Relaxed surfaces of SnTe (Pnma)

Miller indices refer to the conventional cell with roughly a = 9.4 Å, b = 4.3 Å, c = 6.7 Å. A slab's termination, or an adsorbate's site, needn't be the most stable one. Unless it was free, the lattice is the bulk crystal's, which may come from another functional.

A (100) slab (8 Sn and 8 Te atoms), relaxed in r2SCAN:
16
Lattice="4.411 0 0 0 6.7331 0 0 0 30.855" pbc="T T F"
Te 3.308 0.677 7.046
Sn 1.103 1.785 8.694
Sn 3.308 4.939 8.688
Te 1.103 6.022 10.365
Te 3.308 2.655 11.532
Sn 3.308 5.202 13.121
Sn 1.103 1.554 13.225
Te 1.103 4.099 14.802
Te 3.308 0.733 16.053
Sn 3.308 4.921 17.63
Sn 1.103 1.836 17.734
Te 1.103 6.021 19.323
Te 3.308 2.655 20.49
Sn 1.103 1.572 22.167
Sn 3.308 5.152 22.161
Te 1.103 4.044 23.809
